Relaxed surfaces of MgCdIr5NiB2 (P2/m)

Miller indices refer to the conventional cell with roughly a = 10.1 Å, b = 2.8 Å, c = 9.2 Å, beta = 93.5°. A slab's termination, or an adsorbate's site, needn't be the most stable one. Unless it was free, the lattice is the bulk crystal's, which may come from another functional.

A (30-1) slab with H2O added as an adsorbate (24 B, 12 Cd, 2 H, 60 Ir, 12 Mg, 12 Ni and 1 O atoms), relaxed in r2SCAN with the first 78 atoms held:
123
Lattice="5.6323 0 0 0 29.6649 0 0 0 23.5821" pbc="T T F"
Ni 1.408 0.203 6.074
Ni 4.224 0.203 6.074
Ni 1.408 14.929 6.172
Ni 4.224 14.929 6.172
Ir 1.408 17.658 6.265
Ir 4.224 17.658 6.265
Mg 0 2.561 6.619
Mg 2.816 2.561 6.619
Ir 1.408 5.127 6.695
Ir 4.224 5.127 6.695
Cd 0 7.656 6.713
Cd 2.816 7.656 6.713
Ir 1.408 20.153 6.713
Ir 4.224 20.153 6.713
B 0 16.251 6.812
B 2.816 16.251 6.812
B 0 21.59 6.866
B 2.816 21.59 6.866
B 0 29.158 7.325
B 2.816 29.158 7.325
Ir 1.408 23.016 7.362
Ir 4.224 23.016 7.362
Ir 0 25.279 7.608
Ir 2.816 25.279 7.608
Ir 0 10.363 7.655
Ir 2.816 10.363 7.655
Cd 0 13.162 7.699
Cd 2.816 13.162 7.699
Ir 1.408 27.606 7.654
Ir 4.224 27.606 7.654
B 0 4.747 8.151
B 2.816 4.747 8.151
Ir 1.408 0.751 8.458
Ir 4.224 0.751 8.458
Ir 1.408 15.819 8.465
Ir 4.224 15.819 8.465
Mg 0 18.424 8.498
Mg 2.816 18.424 8.498
Ir 1.408 3.324 8.892
Ir 4.224 3.324 8.892
Ni 1.408 6.054 9.065
Ni 4.224 6.054 9.065
Ni 1.408 20.887 9.065
Ni 4.224 20.887 9.065
Ir 1.408 8.785 9.237
Ir 4.224 8.785 9.237
Ir 1.408 11.348 9.729
Ir 4.224 11.348 9.729
Mg 0 23.371 9.694
Mg 2.816 23.371 9.694
Ir 1.408 25.939 9.761
Ir 4.224 25.939 9.761
B 0 7.387 9.955
B 2.816 7.387 9.955
Cd 0 28.46 10.148
Cd 2.816 28.46 10.148
Ir 1.408 14.132 10.433
Ir 4.224 14.132 10.433
B 0 20.421 10.516
B 2.816 20.421 10.516
Ir 0 1.665 10.627
Ir 2.816 1.665 10.627
Ir 0 16.498 10.627
Ir 2.816 16.498 10.627
B 0 12.574 10.738
B 2.816 12.574 10.738
Ir 1.408 18.864 10.821
Ir 4.224 18.864 10.821
Cd 0 4.535 11.106
Cd 2.816 4.535 11.106
B 0 25.609 11.3
B 2.816 25.609 11.3
Ir 1.408 7.056 11.494
Ir 4.224 7.056 11.494
Ir 1.408 21.647 11.526
Ir 4.224 21.647 11.526
Mg 0 9.624 11.56
Mg 2.816 9.624 11.56
Ir 1.409 24.244 12.03
Ir 4.224 24.244 12.034
Ni 1.408 26.942 12.107
Ni 4.224 26.935 12.125
Ni 1.412 12.075 12.174
Ni 4.221 12.074 12.174
Ir 1.408 0.017 12.328
Ir 4.224 0.007 12.314
Mg 0 14.443 12.748
Mg 2.816 14.529 12.708
Ir 1.409 2.615 12.935
Ir 1.404 17.293 12.936
Ir 4.228 17.293 12.936
Ir 4.223 2.576 13.047
B 2.822 28.219 13.057
B 5.626 28.22 13.057
Cd 0 19.756 13.472
Cd 2.816 19.752 13.471
Ir 1.409 5.43 13.602
Ir 4.223 5.433 13.593
Ir 0.007 7.788 13.628
Ir 0.002 22.592 13.59
Ir 2.815 22.591 13.59
B 2.817 3.913 13.689
B 5.631 3.915 13.679
Ir 2.809 7.798 13.652
B 2.816 11.547 13.781
Ir 1.4 10.029 13.927
Ir 4.232 10.025 13.924
B 0 16.514 14.221
B 2.816 16.536 14.209
Mg 0.001 0.666 14.545
Mg 2.815 0.667 14.547
Ir 1.396 12.809 14.545
Ir 4.235 12.808 14.546
Cd 2.821 25.327 14.516
Cd 5.628 25.328 14.516
Ir 1.408 27.812 14.493
Ir 4.224 27.887 14.533
B 5.631 11.355 14.699
Ir 1.413 15.289 14.991
Ir 4.219 15.289 14.991
H 1.406 2.536 15.728
O 1.406 1.592 15.998
H 1.405 1.518 16.963

A (30-1) slab with H2O added as an adsorbate (24 B, 12 Cd, 2 H, 60 Ir, 12 Mg, 12 Ni and 1 O atoms), relaxed in r2SCAN with the first 74 atoms held:
123
Lattice="5.6323 0 0 0 29.6649 0 0 0 23.5821" pbc="T T F"
Ir 1.408 15.336 6.074
Ir 4.224 15.336 6.074
Mg 0 0.702 6.513
Mg 2.816 0.702 6.513
Ir 1.408 12.856 6.533
Ir 4.224 12.856 6.533
Ir 1.408 27.892 6.516
Ir 4.224 27.892 6.516
Cd 0 25.348 6.581
Cd 2.816 25.348 6.581
B 0 11.432 6.683
B 2.816 11.432 6.683
B 0 16.551 6.861
B 2.816 16.551 6.861
Ir 1.408 10.019 7.18
Ir 4.224 10.019 7.18
B 0 3.898 7.378
B 2.816 3.898 7.378
Ir 0 7.762 7.44
Ir 2.816 7.762 7.44
Ir 1.408 5.417 7.5
Ir 4.224 5.417 7.5
Ir 0 22.591 7.487
Ir 2.816 22.591 7.487
Cd 0 19.764 7.604
Cd 2.816 19.764 7.604
B 0 28.226 7.991
B 2.816 28.226 7.991
Ir 1.408 2.574 8.058
Ir 4.224 2.574 8.058
Ir 1.408 17.303 8.152
Ir 4.224 17.303 8.152
Mg 0 14.504 8.35
Mg 2.816 14.504 8.35
Ir 1.408 0.007 8.72
Ir 4.224 0.007 8.72
Ni 1.408 12.108 8.892
Ni 4.224 12.108 8.892
Ni 1.408 26.941 8.892
Ni 4.224 26.941 8.892
Ir 1.408 24.21 9.065
Ir 4.224 24.21 9.065
Mg 0 9.624 9.522
Mg 2.816 9.624 9.522
Ir 1.408 7.056 9.588
Ir 4.224 7.056 9.588
Ir 1.408 21.647 9.556
Ir 4.224 21.647 9.556
B 0 25.609 9.782
B 2.816 25.609 9.782
Cd 0 4.535 9.976
Cd 2.816 4.535 9.976
B 0 12.574 10.344
B 2.816 12.574 10.344
Ir 1.408 18.864 10.261
Ir 4.224 18.864 10.261
Ir 0 1.665 10.455
Ir 2.816 1.665 10.455
Ir 0 16.498 10.455
Ir 2.816 16.498 10.455
Ir 1.408 14.132 10.649
Ir 4.224 14.132 10.649
B 0 20.421 10.566
B 2.816 20.421 10.566
Cd 0 28.46 10.934
Cd 2.816 28.46 10.934
B 0 7.387 11.127
B 2.816 7.387 11.127
Ir 1.408 25.939 11.322
Ir 4.224 25.939 11.322
Ir 1.408 11.348 11.353
Ir 4.224 11.348 11.353
Mg 0 23.371 11.388
Mg 2.816 23.371 11.388
Ir 1.401 8.735 11.835
Ir 4.232 8.736 11.834
Ni 1.41 6.06 11.955
Ni 4.222 6.062 11.956
Ni 1.418 20.909 12.002
Ni 4.215 20.908 12.002
Ir 1.408 3.343 12.14
Ir 4.224 3.347 12.133
Ir 4.222 0.772 12.607
Ir 1.398 15.837 12.606
Ir 4.236 15.837 12.606
Mg 2.817 18.408 12.565
Mg 0.001 18.473 12.603
Ir 1.408 0.769 12.673
B 0 4.77 12.891
B 2.815 4.765 12.902
Cd 0.004 13.256 13.264
Ir 2.816 10.324 13.378
Ir 0 10.379 13.403
Ir 1.411 27.595 13.408
Ir 4.226 27.615 13.427
Ir 2.828 25.252 13.486
Ir 5.624 25.264 13.462
B 2.823 21.481 13.64
Ir 1.404 23.015 13.733
Ir 4.237 23.011 13.737
B 0.01 29.169 13.725
B 2.812 29.167 13.721
B 2.817 16.294 14.211
Ir 4.23 5.128 14.349
Cd 2.815 7.635 14.344
B 0.001 16.286 14.3
Mg 2.818 2.566 14.407
Mg 5.63 2.556 14.412
Ir 1.402 5.124 14.351
Cd 0 7.668 14.354
Ir 1.405 20.199 14.364
Ir 4.243 20.197 14.362
Cd 2.823 12.737 14.462
B 0.007 21.658 14.493
Ir 1.415 17.694 14.803
Ir 4.219 17.693 14.805
Ni 1.475 14.965 14.902
Ni 4.162 14.965 14.903
Ni 4.23 0.194 14.978
Ni 1.404 0.114 15.059
H 1.588 27.876 16.462
O 1.563 28.791 16.785
H 0.79 28.851 17.358

A (30-1) slab with H2O added as an adsorbate (24 B, 12 Cd, 2 H, 60 Ir, 12 Mg, 12 Ni and 1 O atoms), relaxed in r2SCAN with the first 74 atoms held:
123
Lattice="5.6323 0 0 0 29.6649 0 0 0 23.5821" pbc="T T F"
Ir 1.408 15.336 6.074
Ir 4.224 15.336 6.074
Mg 0 0.702 6.513
Mg 2.816 0.702 6.513
Ir 1.408 12.856 6.533
Ir 4.224 12.856 6.533
Ir 1.408 27.892 6.516
Ir 4.224 27.892 6.516
Cd 0 25.348 6.581
Cd 2.816 25.348 6.581
B 0 11.432 6.683
B 2.816 11.432 6.683
B 0 16.551 6.861
B 2.816 16.551 6.861
Ir 1.408 10.019 7.18
Ir 4.224 10.019 7.18
B 0 3.898 7.378
B 2.816 3.898 7.378
Ir 0 7.762 7.44
Ir 2.816 7.762 7.44
Ir 1.408 5.417 7.5
Ir 4.224 5.417 7.5
Ir 0 22.591 7.487
Ir 2.816 22.591 7.487
Cd 0 19.764 7.604
Cd 2.816 19.764 7.604
B 0 28.226 7.991
B 2.816 28.226 7.991
Ir 1.408 2.574 8.058
Ir 4.224 2.574 8.058
Ir 1.408 17.303 8.152
Ir 4.224 17.303 8.152
Mg 0 14.504 8.35
Mg 2.816 14.504 8.35
Ir 1.408 0.007 8.72
Ir 4.224 0.007 8.72
Ni 1.408 12.108 8.892
Ni 4.224 12.108 8.892
Ni 1.408 26.941 8.892
Ni 4.224 26.941 8.892
Ir 1.408 24.21 9.065
Ir 4.224 24.21 9.065
Mg 0 9.624 9.522
Mg 2.816 9.624 9.522
Ir 1.408 7.056 9.588
Ir 4.224 7.056 9.588
Ir 1.408 21.647 9.556
Ir 4.224 21.647 9.556
B 0 25.609 9.782
B 2.816 25.609 9.782
Cd 0 4.535 9.976
Cd 2.816 4.535 9.976
B 0 12.574 10.344
B 2.816 12.574 10.344
Ir 1.408 18.864 10.261
Ir 4.224 18.864 10.261
Ir 0 1.665 10.455
Ir 2.816 1.665 10.455
Ir 0 16.498 10.455
Ir 2.816 16.498 10.455
Ir 1.408 14.132 10.649
Ir 4.224 14.132 10.649
B 0 20.421 10.566
B 2.816 20.421 10.566
Cd 0 28.46 10.934
Cd 2.816 28.46 10.934
B 0 7.387 11.127
B 2.816 7.387 11.127
Ir 1.408 25.939 11.322
Ir 4.224 25.939 11.322
Ir 1.408 11.348 11.353
Ir 4.224 11.348 11.353
Mg 0 23.371 11.388
Mg 2.816 23.371 11.388
Ir 1.408 8.747 11.827
Ir 4.224 8.747 11.827
Ni 1.407 6.062 11.956
Ni 4.225 6.064 11.957
Ni 1.416 20.909 12.002
Ni 4.216 20.908 12.002
Ir 1.408 3.342 12.139
Ir 4.225 3.346 12.133
Ir 4.222 0.771 12.608
Ir 1.405 15.828 12.616
Ir 4.227 15.828 12.616
Mg 2.817 18.397 12.569
Mg 0 18.485 12.606
Ir 1.407 0.768 12.674
B 0.001 4.768 12.895
B 2.816 4.768 12.893
Ir 0 10.348 13.41
Ir 2.816 10.348 13.41
Cd 0.001 13.164 13.382
Cd 2.817 13.159 13.393
Ir 1.412 27.594 13.409
Ir 4.223 27.612 13.427
Ir 2.825 25.249 13.485
Ir 5.626 25.261 13.462
B 2.818 21.48 13.63
Ir 1.4 23.012 13.736
Ir 4.236 23.008 13.737
B 0.009 29.167 13.724
B 2.811 29.168 13.724
Ir 1.409 5.125 14.35
Ir 4.224 5.129 14.347
B 0 16.305 14.271
B 2.817 16.278 14.26
Mg 2.819 2.565 14.405
Mg 5.63 2.562 14.413
Cd 0 7.652 14.357
Cd 2.815 7.653 14.352
Ir 1.403 20.199 14.364
Ir 4.235 20.197 14.363
B 0.003 21.652 14.491
Ir 1.415 17.693 14.812
Ir 4.218 17.692 14.813
Ni 1.405 14.955 14.903
Ni 4.229 14.954 14.903
Ni 4.231 0.196 14.978
Ni 1.401 0.112 15.059
H 1.582 27.886 16.478
O 1.55 28.803 16.795
H 0.767 28.867 17.352

A (30-1) slab (24 B, 12 Cd, 60 Ir, 12 Mg and 12 Ni atoms), relaxed in r2SCAN with the first 78 atoms held:
120
Lattice="5.6323 0 0 0 29.6649 0 0 0 23.5821" pbc="T T F"
Ni 1.408 0.203 6.074
Ni 4.224 0.203 6.074
Ni 1.408 14.929 6.172
Ni 4.224 14.929 6.172
Ir 1.408 17.658 6.265
Ir 4.224 17.658 6.265
Mg 0 2.561 6.619
Mg 2.816 2.561 6.619
Ir 1.408 5.127 6.695
Ir 4.224 5.127 6.695
Cd 0 7.656 6.713
Cd 2.816 7.656 6.713
Ir 1.408 20.153 6.713
Ir 4.224 20.153 6.713
B 0 16.251 6.812
B 2.816 16.251 6.812
B 0 21.59 6.866
B 2.816 21.59 6.866
B 0 29.158 7.325
B 2.816 29.158 7.325
Ir 1.408 23.016 7.362
Ir 4.224 23.016 7.362
Ir 0 25.279 7.608
Ir 2.816 25.279 7.608
Ir 0 10.363 7.655
Ir 2.816 10.363 7.655
Cd 0 13.162 7.699
Cd 2.816 13.162 7.699
Ir 1.408 27.606 7.654
Ir 4.224 27.606 7.654
B 0 4.747 8.151
B 2.816 4.747 8.151
Ir 1.408 0.751 8.458
Ir 4.224 0.751 8.458
Ir 1.408 15.819 8.465
Ir 4.224 15.819 8.465
Mg 0 18.424 8.498
Mg 2.816 18.424 8.498
Ir 1.408 3.324 8.892
Ir 4.224 3.324 8.892
Ni 1.408 6.054 9.065
Ni 4.224 6.054 9.065
Ni 1.408 20.887 9.065
Ni 4.224 20.887 9.065
Ir 1.408 8.785 9.237
Ir 4.224 8.785 9.237
Ir 1.408 11.348 9.729
Ir 4.224 11.348 9.729
Mg 0 23.371 9.694
Mg 2.816 23.371 9.694
Ir 1.408 25.939 9.761
Ir 4.224 25.939 9.761
B 0 7.387 9.955
B 2.816 7.387 9.955
Cd 0 28.46 10.148
Cd 2.816 28.46 10.148
Ir 1.408 14.132 10.433
Ir 4.224 14.132 10.433
B 0 20.421 10.516
B 2.816 20.421 10.516
Ir 0 1.665 10.627
Ir 2.816 1.665 10.627
Ir 0 16.498 10.627
Ir 2.816 16.498 10.627
B 0 12.574 10.738
B 2.816 12.574 10.738
Ir 1.408 18.864 10.821
Ir 4.224 18.864 10.821
Cd 0 4.535 11.106
Cd 2.816 4.535 11.106
B 0 25.609 11.3
B 2.816 25.609 11.3
Ir 1.408 7.056 11.494
Ir 4.224 7.056 11.494
Ir 1.408 21.647 11.526
Ir 4.224 21.647 11.526
Mg 0 9.624 11.56
Mg 2.816 9.624 11.56
Ir 1.409 24.245 12.033
Ir 4.224 24.245 12.034
Ni 1.408 26.934 12.126
Ni 4.225 26.934 12.126
Ni 1.413 12.074 12.173
Ni 4.219 12.074 12.173
Ir 1.408 0.006 12.3
Ir 4.224 0.006 12.3
Mg 0 14.442 12.748
Mg 2.816 14.528 12.708
Ir 1.404 17.293 12.937
Ir 4.228 17.293 12.936
Ir 1.409 2.582 13.002
Ir 4.224 2.582 13.005
B 2.816 28.219 13.049
B 0 28.22 13.05
Cd 0 19.757 13.471
Cd 2.816 19.754 13.471
Ir 1.409 5.425 13.59
Ir 4.223 5.425 13.591
Ir 0.004 7.781 13.628
Ir 0.001 22.595 13.591
Ir 2.815 22.593 13.591
B 0 3.906 13.688
B 2.816 3.903 13.698
Ir 2.812 7.791 13.652
B 2.816 11.542 13.783
Ir 1.4 10.023 13.926
Ir 4.231 10.022 13.925
B 0 16.512 14.22
B 2.816 16.535 14.208
Mg 0 0.701 14.515
Mg 2.816 0.701 14.516
Ir 1.396 12.806 14.545
Ir 4.235 12.806 14.545
Cd 0 25.361 14.495
Cd 2.816 25.36 14.496
Ir 1.409 27.895 14.514
Ir 4.224 27.893 14.514
B 5.632 11.351 14.694
Ir 1.413 15.287 14.99
Ir 4.219 15.286 14.989

A (30-1) slab with NH3 added as an adsorbate (24 B, 12 Cd, 3 H, 60 Ir, 12 Mg, 1 N and 12 Ni atoms), relaxed in r2SCAN with the first 74 atoms held:
124
Lattice="5.6323 0 0 0 29.6649 0 0 0 23.5821" pbc="T T F"
Ir 1.408 15.336 6.074
Ir 4.224 15.336 6.074
Mg 0 0.702 6.513
Mg 2.816 0.702 6.513
Ir 1.408 12.856 6.533
Ir 4.224 12.856 6.533
Ir 1.408 27.892 6.516
Ir 4.224 27.892 6.516
Cd 0 25.348 6.581
Cd 2.816 25.348 6.581
B 0 11.432 6.683
B 2.816 11.432 6.683
B 0 16.551 6.861
B 2.816 16.551 6.861
Ir 1.408 10.019 7.18
Ir 4.224 10.019 7.18
B 0 3.898 7.378
B 2.816 3.898 7.378
Ir 0 7.762 7.44
Ir 2.816 7.762 7.44
Ir 1.408 5.417 7.5
Ir 4.224 5.417 7.5
Ir 0 22.591 7.487
Ir 2.816 22.591 7.487
Cd 0 19.764 7.604
Cd 2.816 19.764 7.604
B 0 28.226 7.991
B 2.816 28.226 7.991
Ir 1.408 2.574 8.058
Ir 4.224 2.574 8.058
Ir 1.408 17.303 8.152
Ir 4.224 17.303 8.152
Mg 0 14.504 8.35
Mg 2.816 14.504 8.35
Ir 1.408 0.007 8.72
Ir 4.224 0.007 8.72
Ni 1.408 12.108 8.892
Ni 4.224 12.108 8.892
Ni 1.408 26.941 8.892
Ni 4.224 26.941 8.892
Ir 1.408 24.21 9.065
Ir 4.224 24.21 9.065
Mg 0 9.624 9.522
Mg 2.816 9.624 9.522
Ir 1.408 7.056 9.588
Ir 4.224 7.056 9.588
Ir 1.408 21.647 9.556
Ir 4.224 21.647 9.556
B 0 25.609 9.782
B 2.816 25.609 9.782
Cd 0 4.535 9.976
Cd 2.816 4.535 9.976
B 0 12.574 10.344
B 2.816 12.574 10.344
Ir 1.408 18.864 10.261
Ir 4.224 18.864 10.261
Ir 0 1.665 10.455
Ir 2.816 1.665 10.455
Ir 0 16.498 10.455
Ir 2.816 16.498 10.455
Ir 1.408 14.132 10.649
Ir 4.224 14.132 10.649
B 0 20.421 10.566
B 2.816 20.421 10.566
Cd 0 28.46 10.934
Cd 2.816 28.46 10.934
B 0 7.387 11.127
B 2.816 7.387 11.127
Ir 1.408 25.939 11.322
Ir 4.224 25.939 11.322
Ir 1.408 11.348 11.353
Ir 4.224 11.348 11.353
Mg 0 23.371 11.388
Mg 2.816 23.371 11.388
Ir 1.401 8.735 11.835
Ir 4.232 8.735 11.835
Ni 1.41 6.06 11.955
Ni 4.223 6.058 11.954
Ni 1.417 20.909 12.003
Ni 4.215 20.909 12.003
Ir 1.408 3.343 12.133
Ir 4.224 3.338 12.141
Ir 1.41 0.766 12.599
Ir 1.396 15.837 12.606
Ir 4.235 15.838 12.606
Mg 2.815 18.407 12.565
Mg 5.631 18.475 12.604
Ir 4.223 0.759 12.677
B 2.817 4.762 12.901
B 5.631 4.767 12.891
Cd 5.628 13.257 13.264
Ir 2.816 10.325 13.378
Ir 0 10.379 13.404
Ir 1.409 27.618 13.433
Ir 4.222 27.588 13.411
Ir 0.016 25.265 13.461
Ir 2.8 25.252 13.484
B 2.813 21.481 13.638
Ir 1.397 23.009 13.739
Ir 4.229 23.017 13.734
B 2.828 29.17 13.738
B 5.62 29.168 13.727
B 2.814 16.294 14.211
Ir 1.402 5.125 14.348
Cd 2.816 7.633 14.341
B 5.63 16.286 14.3
Mg 0.002 2.552 14.407
Mg 2.813 2.555 14.408
Ir 4.23 5.121 14.351
Cd 5.631 7.665 14.351
Ir 1.391 20.198 14.363
Ir 4.231 20.201 14.365
Cd 2.811 12.738 14.461
B 5.627 21.659 14.495
Ir 1.412 17.693 14.805
Ir 4.216 17.695 14.802
Ni 1.471 14.966 14.903
Ni 4.156 14.967 14.903
Ni 1.402 0.201 14.974
Ni 4.229 0.121 15.083
N 4.228 28.913 16.84
H 3.411 28.312 16.895
H 5.035 28.298 16.889
H 4.236 29.517 17.654

A (30-1) slab with NH3 added as an adsorbate (24 B, 12 Cd, 3 H, 60 Ir, 12 Mg, 1 N and 12 Ni atoms), relaxed in r2SCAN with the first 78 atoms held:
124
Lattice="5.6323 0 0 0 29.6649 0 0 0 23.5821" pbc="T T F"
Ni 1.408 0.203 6.074
Ni 4.224 0.203 6.074
Ni 1.408 14.929 6.172
Ni 4.224 14.929 6.172
Ir 1.408 17.658 6.265
Ir 4.224 17.658 6.265
Mg 0 2.561 6.619
Mg 2.816 2.561 6.619
Ir 1.408 5.127 6.695
Ir 4.224 5.127 6.695
Cd 0 7.656 6.713
Cd 2.816 7.656 6.713
Ir 1.408 20.153 6.713
Ir 4.224 20.153 6.713
B 0 16.251 6.812
B 2.816 16.251 6.812
B 0 21.59 6.866
B 2.816 21.59 6.866
B 0 29.158 7.325
B 2.816 29.158 7.325
Ir 1.408 23.016 7.362
Ir 4.224 23.016 7.362
Ir 0 25.279 7.608
Ir 2.816 25.279 7.608
Ir 0 10.363 7.655
Ir 2.816 10.363 7.655
Cd 0 13.162 7.699
Cd 2.816 13.162 7.699
Ir 1.408 27.606 7.654
Ir 4.224 27.606 7.654
B 0 4.747 8.151
B 2.816 4.747 8.151
Ir 1.408 0.751 8.458
Ir 4.224 0.751 8.458
Ir 1.408 15.819 8.465
Ir 4.224 15.819 8.465
Mg 0 18.424 8.498
Mg 2.816 18.424 8.498
Ir 1.408 3.324 8.892
Ir 4.224 3.324 8.892
Ni 1.408 6.054 9.065
Ni 4.224 6.054 9.065
Ni 1.408 20.887 9.065
Ni 4.224 20.887 9.065
Ir 1.408 8.785 9.237
Ir 4.224 8.785 9.237
Ir 1.408 11.348 9.729
Ir 4.224 11.348 9.729
Mg 0 23.371 9.694
Mg 2.816 23.371 9.694
Ir 1.408 25.939 9.761
Ir 4.224 25.939 9.761
B 0 7.387 9.955
B 2.816 7.387 9.955
Cd 0 28.46 10.148
Cd 2.816 28.46 10.148
Ir 1.408 14.132 10.433
Ir 4.224 14.132 10.433
B 0 20.421 10.516
B 2.816 20.421 10.516
Ir 0 1.665 10.627
Ir 2.816 1.665 10.627
Ir 0 16.498 10.627
Ir 2.816 16.498 10.627
B 0 12.574 10.738
B 2.816 12.574 10.738
Ir 1.408 18.864 10.821
Ir 4.224 18.864 10.821
Cd 0 4.535 11.106
Cd 2.816 4.535 11.106
B 0 25.609 11.3
B 2.816 25.609 11.3
Ir 1.408 7.056 11.494
Ir 4.224 7.056 11.494
Ir 1.408 21.647 11.526
Ir 4.224 21.647 11.526
Mg 0 9.624 11.56
Mg 2.816 9.624 11.56
Ir 1.407 24.244 12.034
Ir 4.225 24.244 12.034
Ni 1.408 26.933 12.128
Ni 4.224 26.933 12.128
Ni 1.417 12.064 12.174
Ni 4.215 12.064 12.173
Ir 1.408 0.008 12.3
Ir 4.224 0.008 12.3
Mg 2.816 14.436 12.737
Mg 0 14.51 12.699
Ir 1.414 17.285 12.941
Ir 4.216 17.285 12.941
Ir 1.406 2.586 13.005
Ir 4.225 2.586 13.005
B 0 28.22 13.049
B 2.816 28.221 13.05
Cd 0 19.747 13.463
Cd 2.816 19.753 13.468
Ir 1.409 5.434 13.595
Ir 4.222 5.434 13.595
Ir 2.816 7.799 13.628
Ir 0 22.592 13.591
Ir 2.816 22.593 13.591
B 0 3.918 13.693
B 2.816 3.914 13.685
Ir 0 7.832 13.654
B 5.631 11.543 13.79
Ir 1.437 10.028 13.923
Ir 4.194 10.028 13.923
B 2.815 16.486 14.227
B 5.631 16.506 14.192
Mg 0 0.699 14.516
Mg 2.816 0.701 14.514
Ir 1.455 12.76 14.539
Ir 4.175 12.762 14.536
Cd 0 25.358 14.497
Cd 2.816 25.359 14.496
Ir 1.408 27.895 14.515
Ir 4.224 27.895 14.515
Ir 1.4 15.243 14.967
Ir 4.23 15.244 14.968
B 2.818 11.244 15.117
N 2.826 10.825 16.691
H 2.329 9.942 16.805
H 3.785 10.701 17.011
H 2.378 11.544 17.257

A (100) slab (8 B, 4 Cd, 20 Ir, 4 Mg and 4 Ni atoms), relaxed in r2SCAN with the first 22 atoms held:
40
Lattice="2.8161 0 0 0 18.6357 0 0 0 24.3285" pbc="T T F"
Ni 1.408 4.453 6.244
Ir 0 9.186 6.165
Ir 1.408 7.124 6.989
Cd 0 2.267 7.076
Cd 0 11.843 7.116
B 0 5.548 7.169
Ir 1.408 16.527 7.157
B 0 15.094 7.434
Ir 1.408 0.12 8.362
Ir 1.408 9.416 8.38
Ir 1.408 13.982 8.447
Ir 1.408 4.8 8.668
Mg 0 7.182 9.488
Mg 0 16.5 9.488
B 0 0.919 9.703
B 0 10.237 9.703
Ir 1.408 2.489 9.938
Ir 1.408 11.807 9.938
Ir 0 4.652 10.914
Ni 1.408 9.311 10.914
Ir 0 13.97 10.914
Ni 1.408 18.629 10.914
Ir 1.408 6.82 11.849
Ir 1.408 16.133 11.897
B 0 17.672 12.046
B 0 8.38 12.15
Mg 0 2.086 12.282
Mg 0 11.438 12.284
Ir 1.408 13.88 13.182
Ir 1.408 4.644 13.359
Ir 1.408 18.44 13.444
Ir 1.408 9.17 13.487
B 0 3.609 14.387
Cd 0 6.885 14.515
Ir 1.408 11.423 14.616
B 0 12.931 14.601
Ir 1.408 2.131 14.735
Cd 0 16.109 14.781
Ir 0 0.117 15.668
Ni 1.408 13.938 15.652

A (100) slab (8 B, 4 Cd, 20 Ir, 4 Mg and 4 Ni atoms), relaxed in r2SCAN with the first 22 atoms held:
40
Lattice="2.8161 0 0 0 18.6357 0 0 0 24.3285" pbc="T T F"
Ir 0 0.12 6.114
Ni 1.408 13.955 6.172
Ir 1.408 2.14 7.037
Cd 0 16.122 7.042
Ir 1.408 11.427 7.181
B 0 12.937 7.215
Cd 0 6.895 7.304
B 0 3.62 7.397
Ir 1.408 9.179 8.347
Ir 1.408 4.632 8.45
Ir 1.408 18.47 8.355
Ir 1.408 13.88 8.642
Mg 0 2.123 9.488
Mg 0 11.441 9.488
B 0 8.386 9.703
B 0 17.704 9.703
Ir 1.408 6.816 9.938
Ir 1.408 16.134 9.938
Ir 0 4.652 10.914
Ni 1.408 9.311 10.914
Ir 0 13.97 10.914
Ni 1.408 18.629 10.914
Ir 1.408 2.516 11.882
Ir 1.408 11.791 11.899
B 0 0.967 12.147
B 0 10.257 12.055
Mg 0 16.562 12.238
Mg 0 7.166 12.362
Ir 1.408 4.81 13.166
Ir 1.408 9.431 13.428
Ir 1.408 13.983 13.356
Ir 1.408 0.154 13.466
B 0 15.123 14.328
Ir 1.408 16.547 14.607
B 0 5.556 14.666
Cd 0 11.863 14.703
Cd 0 2.276 14.786
Ir 1.408 7.136 14.841
Ni 1.408 4.467 15.593
Ir 0 9.206 15.631
